Relaxed structures from a DFT study of a 3-layer stack of BN in Ab Ca Ab stacking; sites lettered from the bottom, anions in capitals

They can include metastable forms, forms that only their symmetry keeps from distorting, and reference structures, such as a clean host or a free molecule. Many lattices were held, and may come from another functional.

A free-standing sheet (3 B and 3 N atoms), relaxed in r2SCAN+rVV10:
6
Lattice="2.1632 -1.2489 0 2.1632 1.2489 0 0 0 21" pbc="T T F"
N 0 0 7.221
B 1.442 0 7.223
B 0 0 10.5
N 2.884 0 10.5
N 0 0 13.779
B 1.442 0 13.777

A free-standing sheet (3 B and 3 N atoms), relaxed in rev-vdW-DF2:
6
Lattice="2.1726 -1.2544 0 2.1726 1.2544 0 0 0 21" pbc="T T F"
N 0 0 7.229
B 1.448 0 7.23
B 0 0 10.5
N 2.897 0 10.5
N 0 0 13.771
B 1.448 0 13.77

A free-standing sheet (3 B and 3 N atoms), relaxed in LDA:
6
Lattice="2.156 -1.2447 0 2.156 1.2447 0 0 0 21" pbc="T T F"
N 0 0 7.276
B 1.437 0 7.277
B 0 0 10.5
N 2.875 0 10.5
N 0 0 13.724
B 1.437 0 13.723
